Relaxed structures from a DFT study of the aqueous equilibrium [Cu(H2O)6]²⁺ + NCS⁻ ⇌ [Cu(NCS)(H2O)5]⁺ + H2O; ligand, in any protonation state: thiocyanate

They can include metastable forms and fragments. Learned potentials proposed many of the starting structures.

A dissolved species (1 C, 1 Cu, 10 H, 1 N, 5 O and 1 S atoms, charge +1, doublet), relaxed in B3LYP-D4 in a continuum of water:
19
pbc="F F F"
Cu 0.032 -0.05 -0.14
S -0.406 -0.454 4.543
C -0.263 -0.32 2.934
N -0.161 -0.224 1.762
O 2.088 0.232 0.029
O -0.4 2.255 -0.211
O 0.283 0.151 -2.127
O -1.986 -0.446 -0.452
O 0.457 -2.317 -0.587
H 2.351 0.617 0.882
H 2.444 0.832 -0.648
H 0.417 2.773 -0.286
H -0.797 2.546 0.626
H -0.346 0.767 -2.54
H 0.17 -0.696 -2.592
H -2.52 -0.258 0.338
H -2.376 0.092 -1.162
H 1.261 -2.619 -0.135
H -0.249 -2.881 -0.234

A dissolved species (1 C, 1 Cu, 8 H, 1 N, 4 O and 1 S atoms, charge +1, doublet), relaxed in B3LYP-D4 in a continuum of water:
16
pbc="F F F"
Cu 0.156 -0.163 -0.306
S 3.406 1.596 2.615
C 2.314 0.984 1.589
N 1.521 0.535 0.837
O -0.929 -1.062 -1.732
O 0.184 -1.973 0.635
O -1.69 0.607 0.741
O 0.322 1.426 -1.573
H -1.426 -0.462 -2.314
H -1.579 -1.706 -1.401
H 0.351 -2.73 0.047
H 0.875 -2.016 1.319
H -1.477 1.112 1.542
H -2.28 -0.102 1.045
H 0.782 2.176 -1.159
H -0.529 1.779 -1.884

A dissolved species (1 C, 1 Cu, 10 H, 1 N, 5 O and 1 S atoms, charge +1, doublet), relaxed in B3LYP-D4 in a continuum of water:
19
pbc="F F F"
Cu -0.118 0.071 -0.056
S 3.877 -1.841 1.578
C 2.492 -1.208 1.021
N 1.482 -0.751 0.615
O -1.295 -0.853 1.389
O -0.012 1.973 1.312
O 0.94 1.062 -1.548
O -1.769 0.945 -0.804
O -0.675 -1.621 -1.59
H -2.138 -1.188 1.04
H -0.855 -1.624 1.784
H 0.152 1.718 2.233
H 0.754 2.518 1.071
H 0.569 1.938 -1.749
H 1.868 1.221 -1.307
H -2.31 1.392 -0.131
H -2.357 0.3 -1.233
H -0.131 -1.552 -2.391
H -0.473 -2.5 -1.233

A dissolved species (1 C, 1 Cu, 10 H, 1 N, 5 O and 1 S atoms, charge +1, doublet), relaxed in B3LYP-D4 in a continuum of water:
19
pbc="F F F"
Cu -0.074 -0.089 -0.036
S -1.671 4.338 0.349
C -1.128 2.817 0.208
N -0.732 1.71 0.104
O -1.818 -0.842 -1.421
O 1.845 0.24 1.295
O 0.616 -1.982 -0.13
O 1.029 0.368 -1.734
O -1.192 -0.7 1.601
H 2.187 1.14 1.173
H -0.757 -1.4 2.116
H 1.169 1.324 -1.832
H -2.179 -1.701 -1.151
H 1.569 -2.032 0.056
H 1.623 0.191 2.238
H 0.493 -2.396 -1.001
H -1.53 -0.977 -2.338
H -1.368 0.018 2.232
H 1.918 -0.026 -1.73

A dissolved species with 12 outer waters (1 C, 1 Cu, 34 H, 1 N, 17 O and 1 S atoms, charge +1, doublet), relaxed in B3LYP-D4 in a continuum of water:
55
pbc="F F F"
Cu 0.651 -0.318 -0.254
S -0.18 -1.978 4.11
C 0.185 -1.396 2.627
N 0.429 -0.966 1.562
O 2.654 -0.011 0.095
O 0.404 2.097 0.265
O 0.862 0.395 -2.138
O -1.343 -0.601 -0.572
O 1.112 -2.572 -1.071
H 2.778 0.287 1.045
H 2.954 0.75 -0.457
H 1.2 2.473 -0.149
H 0.523 2.212 1.239
H -0.015 0.734 -2.462
H 1.133 -0.333 -2.768
H -1.876 -0.17 0.162
H -1.619 -0.122 -1.394
H 1.891 -2.848 -0.54
H 0.321 -3.068 -0.753
O -3.156 1.129 -4.922
H -4.074 0.848 -4.78
H -3.232 2.003 -5.337
O 3.501 -2.676 0.31
H 3.414 -1.705 0.193
H 4.257 -2.932 -0.238
O 1.635 -1.723 -3.554
H 1.434 -2.235 -2.73
H 0.998 -2.034 -4.216
O -1.667 1.128 -2.619
H -2.222 1.161 -3.435
H -1.934 1.875 -2.036
O 2.946 0.769 2.621
H 3.69 1.379 2.739
H 2.14 1.299 2.831
O -1.894 -4.205 2.255
H -2.839 -4.138 2.465
H -1.46 -3.596 2.886
O -2.066 2.838 -0.495
H -1.119 2.713 -0.223
H -2.237 3.791 -0.455
O -2.813 0.729 1.19
H -2.426 0.84 2.086
H -2.683 1.589 0.734
O -1.678 0.985 3.749
H -2.226 1.387 4.442
H -1.424 0.106 4.096
O -1.397 -3.421 -0.378
H -1.557 -2.455 -0.422
H -1.572 -3.671 0.558
O 2.804 2.218 -1.475
H 3.471 2.566 -2.085
H 2.16 1.72 -2.023
O 0.64 2.234 2.98
H 0.709 3.099 3.41
H -0.187 1.821 3.332
